Relaxed structures: P3221 SiO2(01-11) on F-43m YPtSb(110)

2 cells of SiO2(01-11) on 2 of YPtSb(110), with [2-1-10] along [1-10]; the film is strained by −4.0% and −4.8% in the plane and +1.6% along its normal. The learned potential PET-MAD placed the film on the substrate, for up to three pairs of terminations. DFT then relaxed up to 6 Å on each side of the interface, with the rest of the substrate held and the rest of the film rigid, and the same atoms of each slab alone.

The interface (72 O, 20 Pt, 20 Sb, 36 Si and 20 Y atoms), relaxed in r2SCAN+rVV10:
168
Lattice="4.6425 0 0 0 13.131 0 0 0 56" pbc="T T F"
Sb 2.32 6.561 7.079
Sb 2.32 13.127 7.079
Y 2.323 3.272 7.179
Y 2.323 9.838 7.179
Pt 0.002 4.957 7.374
Pt 0.002 11.523 7.374
Y 0 0.022 9.503
Pt 2.319 1.679 9.483
Sb 4.642 3.266 9.509
Y 0 6.588 9.503
Pt 2.319 8.244 9.483
Sb 4.642 9.832 9.509
Sb 2.321 0 11.821
Y 2.321 3.283 11.821
Pt 0 4.924 11.821
Sb 2.321 6.566 11.821
Y 2.321 9.848 11.821
Pt 0 11.49 11.821
Y 0 0 14.142
Pt 2.321 1.641 14.142
Sb 0 3.283 14.142
Y 0 6.566 14.142
Pt 2.321 8.207 14.142
Sb 0 9.848 14.142
Sb 2.321 0 16.463
Y 2.321 3.283 16.463
Pt 0 4.924 16.463
Sb 2.321 6.566 16.463
Y 2.321 9.848 16.463
Pt 0 11.49 16.463
Y 0 0 18.785
Pt 2.321 1.641 18.785
Sb 0 3.283 18.785
Y 0 6.566 18.785
Pt 2.321 8.207 18.785
Sb 0 9.848 18.785
Sb 2.321 0 21.106
Y 2.321 3.283 21.106
Pt 0 4.924 21.106
Sb 2.321 6.566 21.106
Y 2.321 9.848 21.106
Pt 0 11.49 21.106
Y 0 0 23.427
Pt 2.321 1.641 23.427
Sb 0 3.283 23.427
Y 0 6.566 23.427
Pt 2.321 8.207 23.427
Sb 0 9.848 23.427
Y 2.326 9.933 25.643
Y 2.322 3.444 25.704
Sb 2.354 13.092 25.697
Pt 0.017 11.513 25.755
Pt 4.619 5.125 25.864
Sb 2.273 6.691 25.927
Pt 2.427 1.643 27.684
Sb 0.008 9.709 27.792
Sb 0.086 3.113 27.984
Pt 2.259 8.396 28.06
Y 0.112 13.091 28.124
Y 4.274 6.388 28.675
O 0.392 11.348 29.467
O 2.991 5.027 29.756
Si 2.476 8.819 30.329
Si 0.336 2.625 30.46
O 3.32 12.872 30.529
O 1.213 1.218 30.648
O 0.887 6.224 30.739
Si 4.123 11.447 30.803
O 3.095 10.238 30.884
Si 2.028 5.052 31.001
O 3.496 7.647 30.955
O 3.565 2.296 31.186
O 1.107 3.745 31.303
Si 2.66 0.97 31.371
O 1.178 8.775 31.351
Si 0.301 7.472 31.623
O 0.273 11.631 32.207
O 2.736 5.322 32.428
O 2.6 0.63 32.951
O 0.31 7.075 33.165
Si 0.172 11.444 33.813
O 0.768 2.101 34.025
Si 2.489 4.936 33.974
O 3.084 8.653 34.027
Si 1.747 0.857 34.317
O 0.97 10.13 34.313
O 3.293 11.255 34.317
O 3.273 3.571 34.357
O 0.952 4.695 34.367
Si 4.001 7.392 34.417
O 0.786 12.721 34.566
Si 0.162 3.361 34.806
O 3.044 6.169 34.837
Si 2.491 9.931 34.796
O 2.639 1.106 35.662
O 0.318 7.672 35.662
O 0.317 3.141 36.398
O 2.639 9.707 36.398
Si 2.515 0.86 37.255
Si 0.193 7.426 37.255
O 3.102 4.62 37.401
O 0.781 11.185 37.401
Si 4.063 3.372 37.717
O 1.003 6.094 37.674
Si 1.742 9.938 37.717
O 3.324 12.66 37.674
O 1.004 0.648 37.757
O 3.325 7.214 37.757
O 3.109 2.121 38.037
O 0.787 8.687 38.037
Si 2.513 5.885 38.179
Si 0.192 12.451 38.179
O 0.318 3.606 39.035
O 2.639 10.172 39.035
O 2.639 5.641 39.772
O 0.317 12.207 39.772
Si 0.193 3.36 40.628
Si 2.515 9.926 40.628
O 3.102 0.554 40.774
O 0.781 7.12 40.774
O 1.003 2.029 41.047
O 3.324 8.594 41.047
O 3.325 3.148 41.131
Si 1.742 5.872 41.09
O 1.004 9.714 41.131
Si 4.063 12.438 41.09
O 0.787 4.621 41.411
O 3.109 11.187 41.411
Si 2.513 1.82 41.552
Si 0.192 8.385 41.552
O 2.639 6.106 42.408
O 0.318 12.672 42.408
O 2.639 1.576 43.145
O 0.317 8.141 43.145
O 0.718 3.044 43.975
Si 2.49 5.858 43.995
O 3.039 9.609 43.975
Si 0.169 12.424 43.995
Si 1.688 1.842 44.418
O 3.295 4.531 44.408
Si 4.01 8.408 44.418
O 0.974 11.096 44.408
O 0.973 5.635 44.481
O 3.295 12.2 44.481
O 0.764 0.562 44.811
O 3.085 7.128 44.811
Si 0.173 4.271 44.862
Si 2.494 10.836 44.862
O 2.516 2.199 45.752
O 0.195 8.765 45.752
O 0.366 3.861 46.396
O 2.687 10.427 46.396
O 3.445 0.467 47.331
Si 2.616 1.881 47.327
O 3.209 5.329 47.332
O 1.123 7.033 47.331
Si 0.294 8.446 47.327
O 0.887 11.895 47.332
Si 0.274 0.126 47.683
Si 2.596 6.691 47.683
Si 4.38 4.239 47.879
Si 2.059 10.804 47.879
O 1.185 1.393 47.98
O 3.506 7.959 47.98
O 3.371 2.96 48.2
O 1.05 9.526 48.2
O 0.725 4.787 48.921
O 3.046 11.353 48.921

The strained slab of P3221 SiO2(01-11) alone (72 O and 36 Si atoms), relaxed in r2SCAN+rVV10:
108
Lattice="4.6425 0 0 0 13.131 0 0 0 32" pbc="T T F"
O 3.687 10.57 6.564
O 3.293 4.166 6.705
O 1.292 6.295 7.116
O 0.805 1.745 7.203
O 1.389 8.846 7.191
O 2.736 12.986 7.187
Si 2.878 9.395 7.425
Si 4.383 3.056 7.478
O 3.712 7.999 7.489
Si 2.115 4.955 7.595
Si 3.464 11.667 7.806
Si 0.603 7.593 7.852
Si 2.123 1.132 8.001
O 0.862 4.031 8.072
O 3.23 2.288 8.265
O 2.61 10.516 8.623
O 2.875 5.373 8.944
O 0.022 12.043 8.854
O 2.137 0.526 9.509
O 0.536 7.453 9.498
Si 2.582 5.15 10.511
O 3.173 8.88 10.548
Si 0.106 11.713 10.477
O 0.816 2.345 10.572
Si 4.188 7.654 10.804
O 0.962 10.377 10.842
O 1.039 4.951 10.927
Si 1.629 1.005 10.96
O 3.336 3.799 10.96
O 3.261 11.504 11.035
O 3.21 6.43 11.205
Si 2.491 10.122 11.322
Si 0.235 3.611 11.355
O 0.629 12.95 11.374
O 2.68 1.262 12.18
O 0.358 7.828 12.18
O 0.358 3.298 12.917
O 2.679 9.863 12.917
Si 2.555 1.017 13.773
Si 0.234 7.582 13.773
O 3.142 4.776 13.919
O 0.821 11.342 13.919
Si 4.104 3.529 14.236
O 1.043 6.251 14.192
Si 1.782 10.094 14.236
O 3.364 12.816 14.192
O 1.045 0.805 14.276
O 3.366 7.37 14.276
O 3.149 2.277 14.556
O 0.828 8.843 14.556
Si 2.553 6.042 14.697
Si 0.232 12.607 14.697
O 0.358 3.762 15.554
O 2.68 10.328 15.554
O 2.679 5.798 16.29
O 0.358 12.363 16.29
Si 0.234 3.517 17.146
Si 2.555 10.082 17.146
O 3.142 0.711 17.293
O 0.821 7.276 17.293
O 1.043 2.185 17.566
O 3.366 3.305 17.649
Si 1.782 6.029 17.609
O 3.364 8.751 17.566
O 1.045 9.87 17.649
Si 4.104 12.594 17.609
O 0.828 4.777 17.929
O 3.149 11.343 17.929
Si 2.553 1.976 18.071
Si 0.232 8.541 18.071
O 2.68 6.262 18.927
O 0.358 12.828 18.927
O 2.679 1.732 19.664
O 0.358 8.298 19.664
O 0.759 3.2 20.494
Si 2.53 6.014 20.513
O 3.08 9.765 20.494
Si 0.209 12.58 20.513
Si 1.729 1.999 20.936
O 3.336 4.687 20.927
Si 4.05 8.564 20.936
O 1.015 11.253 20.927
O 1.014 5.791 21
O 3.335 12.357 21
O 0.804 0.718 21.329
O 3.125 7.284 21.329
Si 0.213 4.427 21.38
Si 2.534 10.992 21.38
O 2.557 2.355 22.27
O 0.235 8.921 22.27
O 0.406 4.018 22.914
O 2.728 10.583 22.914
O 3.485 0.624 23.849
Si 2.656 2.037 23.845
O 1.164 7.189 23.849
Si 0.335 8.602 23.845
O 3.249 5.486 23.85
O 0.928 12.051 23.85
Si 0.315 0.282 24.201
Si 2.636 6.848 24.201
Si 4.42 4.395 24.398
Si 2.099 10.96 24.398
O 1.225 1.55 24.499
O 3.546 8.115 24.499
O 3.411 3.117 24.718
O 1.09 9.682 24.718
O 0.765 4.944 25.44
O 3.086 11.509 25.44
